Relaxed surfaces of Sc3AsTe3 (P21/m)

Miller indices refer to the conventional cell with roughly a = 8.2 Å, b = 4.0 Å, c = 11.4 Å, beta = 90.3°. A slab's termination, or an adsorbate's site, needn't be the most stable one. Unless it was free, the lattice is the bulk crystal's, which may come from another functional.

A (001) slab (2 As, 6 Sc and 6 Te atoms), relaxed in RPBE:
14
Lattice="4.075 0 0 0 8.3505 0 0 0 23.5381" pbc="T T F"
Te 3.056 3.065 7.392
Te 3.056 7.333 7.427
Sc 1.019 1.017 7.72
Sc 3.056 2.983 10.246
Te 1.019 5.219 10.32
Sc 3.056 7.432 10.304
As 1.019 1.035 10.437
As 3.056 7.316 13.101
Sc 1.019 0.919 13.234
Te 3.056 3.131 13.218
Sc 1.019 5.368 13.293
Sc 3.056 7.333 15.819
Te 1.019 1.017 16.111
Te 1.019 5.286 16.146

A (001) slab with H added as an adsorbate (4 As, 1 H, 12 Sc and 12 Te atoms), relaxed in RPBE with the first 14 atoms held:
29
Lattice="8.15 0 0 0 8.3505 0 0 0 23.5381" pbc="T T F"
Te 3.056 3.065 6.142
Te 7.131 3.065 6.142
Te 3.056 7.333 6.177
Te 7.131 7.333 6.177
Sc 1.019 1.017 6.47
Sc 5.094 1.017 6.47
Sc 3.056 2.983 8.996
Sc 7.131 2.983 8.996
Te 1.019 5.219 9.07
Te 5.094 5.219 9.07
Sc 3.056 7.432 9.054
Sc 7.131 7.432 9.054
As 1.019 1.035 9.187
As 5.094 1.035 9.187
Sc 1.019 0.891 11.894
Sc 5.095 0.932 11.933
As 3.066 7.32 11.852
As 7.122 7.32 11.852
Te 3.027 3.12 12.009
Te 7.162 3.12 12.009
Sc 5.095 5.333 11.995
Sc 1.019 5.403 12.035
Sc 3.244 7.313 14.524
Sc 6.949 7.313 14.523
Te 5.097 1.081 14.877
Te 5.097 5.212 14.909
Te 1.022 5.503 14.956
Te 1.022 0.81 15.114
H 1.023 2.504 15.109

A (001) slab with H added as an adsorbate (4 As, 1 H, 12 Sc and 12 Te atoms), relaxed in RPBE with the first 14 atoms held:
29
Lattice="8.15 0 0 0 8.3505 0 0 0 23.5381" pbc="T T F"
Te 3.056 3.065 6.142
Te 7.131 3.065 6.142
Te 3.056 7.333 6.177
Te 7.131 7.333 6.177
Sc 1.019 1.017 6.47
Sc 5.094 1.017 6.47
Sc 3.056 2.983 8.996
Sc 7.131 2.983 8.996
Te 1.019 5.219 9.07
Te 5.094 5.219 9.07
Sc 3.056 7.432 9.054
Sc 7.131 7.432 9.054
As 1.019 1.035 9.187
As 5.094 1.035 9.187
Sc 1.012 0.935 11.898
As 3.053 7.338 11.861
As 7.138 7.324 11.864
Sc 5.101 0.919 11.951
Te 3.049 3.13 11.998
Te 7.138 3.138 11.995
Sc 1.023 5.388 12.027
Sc 5.097 5.359 12.003
Sc 3.145 7.273 14.521
Sc 7.083 7.263 14.552
Te 5.119 1.014 14.907
Te 5.093 5.245 14.906
Te 1.047 5.382 14.944
Te 0.792 1.206 14.966
H 2.456 0.848 15.37

A (001) slab with H added as an adsorbate (4 As, 1 H, 12 Sc and 12 Te atoms), relaxed in RPBE with the first 14 atoms held:
29
Lattice="8.15 0 0 0 8.3505 0 0 0 23.5381" pbc="T T F"
Te 3.056 3.065 6.142
Te 7.131 3.065 6.142
Te 3.056 7.333 6.177
Te 7.131 7.333 6.177
Sc 1.019 1.017 6.47
Sc 5.094 1.017 6.47
Sc 3.056 2.983 8.996
Sc 7.131 2.983 8.996
Te 1.019 5.219 9.07
Te 5.094 5.219 9.07
Sc 3.056 7.432 9.054
Sc 7.131 7.432 9.054
As 1.019 1.035 9.187
As 5.094 1.035 9.187
Sc 1.019 0.913 11.924
Sc 5.093 0.913 11.924
As 3.056 7.317 11.873
As 7.131 7.318 11.855
Te 3.056 3.12 12.002
Te 7.131 3.123 11.992
Sc 1.023 5.359 12.017
Sc 5.09 5.359 12.017
Sc 7.131 7.236 14.52
Sc 3.056 7.279 14.559
Te 1.015 1.07 14.926
Te 5.097 1.07 14.926
Te 1.028 5.29 14.921
Te 5.084 5.29 14.921
H 7.131 0.914 15.114

A (001) slab with OH added as an adsorbate (4 As, 1 H, 1 O, 12 Sc and 12 Te atoms), relaxed in RPBE with the first 14 atoms held:
30
Lattice="8.15 0 0 0 8.3505 0 0 0 23.5381" pbc="T T F"
Te 3.056 3.065 6.142
Te 7.131 3.065 6.142
Te 3.056 7.333 6.177
Te 7.131 7.333 6.177
Sc 1.019 1.017 6.47
Sc 5.094 1.017 6.47
Sc 3.056 2.983 8.996
Sc 7.131 2.983 8.996
Te 1.019 5.219 9.07
Te 5.094 5.219 9.07
Sc 3.056 7.432 9.054
Sc 7.131 7.432 9.054
As 1.019 1.035 9.187
As 5.094 1.035 9.187
As 7.131 7.328 11.849
Te 7.131 3.143 11.931
As 3.056 7.334 11.886
Sc 1.045 0.901 11.999
Sc 5.068 0.901 11.999
Te 3.056 3.14 11.974
Sc 1.055 5.415 12.051
Sc 5.058 5.415 12.051
Sc 7.131 7.34 14.581
Te 0.957 1.076 14.846
Te 5.156 1.076 14.846
Te 0.949 5.237 14.881
Te 5.164 5.237 14.881
Sc 3.056 7.335 15.184
O 3.056 7.356 17.035
H 3.056 7.49 17.988

A (001) slab with OH added as an adsorbate (4 As, 1 H, 1 O, 12 Sc and 12 Te atoms), relaxed in RPBE with the first 14 atoms held:
30
Lattice="8.15 0 0 0 8.3505 0 0 0 23.5381" pbc="T T F"
Te 3.056 3.065 6.142
Te 7.131 3.065 6.142
Te 3.056 7.333 6.177
Te 7.131 7.333 6.177
Sc 1.019 1.017 6.47
Sc 5.094 1.017 6.47
Sc 3.056 2.983 8.996
Sc 7.131 2.983 8.996
Te 1.019 5.219 9.07
Te 5.094 5.219 9.07
Sc 3.056 7.432 9.054
Sc 7.131 7.432 9.054
As 1.019 1.035 9.187
As 5.094 1.035 9.187
As 3.056 7.276 11.844
Sc 1.063 0.91 11.917
Sc 5.049 0.91 11.917
Te 3.056 3.169 11.916
Te 7.131 3.079 12.046
Sc 0.98 5.371 12.006
Sc 5.132 5.371 12.006
As 7.131 7.377 11.959
Sc 3.056 7.078 14.53
Sc 7.131 7.194 14.759
Te 1.641 1.202 14.929
Te 4.472 1.202 14.929
Te 0.994 5.203 14.932
Te 5.118 5.203 14.932
O 7.131 0.045 16.205
H 7.131 0.578 17.008

A (001) slab (4 As, 12 Sc and 12 Te atoms), relaxed in RPBE with the first 14 atoms held:
28
Lattice="8.15 0 0 0 8.3505 0 0 0 23.5381" pbc="T T F"
Te 3.056 3.065 6.142
Te 7.131 3.065 6.142
Te 3.056 7.333 6.177
Te 7.131 7.333 6.177
Sc 1.019 1.017 6.47
Sc 5.094 1.017 6.47
Sc 3.056 2.983 8.996
Sc 7.131 2.983 8.996
Te 1.019 5.219 9.07
Te 5.094 5.219 9.07
Sc 3.056 7.432 9.054
Sc 7.131 7.432 9.054
As 1.019 1.035 9.187
As 5.094 1.035 9.187
As 3.056 7.326 11.849
As 7.131 7.324 11.852
Sc 1.022 0.923 11.986
Sc 5.09 0.923 11.986
Te 3.056 3.138 11.971
Te 7.131 3.139 11.97
Sc 1.024 5.378 12.044
Sc 5.088 5.378 12.044
Sc 3.056 7.347 14.565
Sc 7.131 7.348 14.569
Te 1.018 1.031 14.858
Te 5.095 1.031 14.858
Te 1.017 5.3 14.895
Te 5.095 5.3 14.895
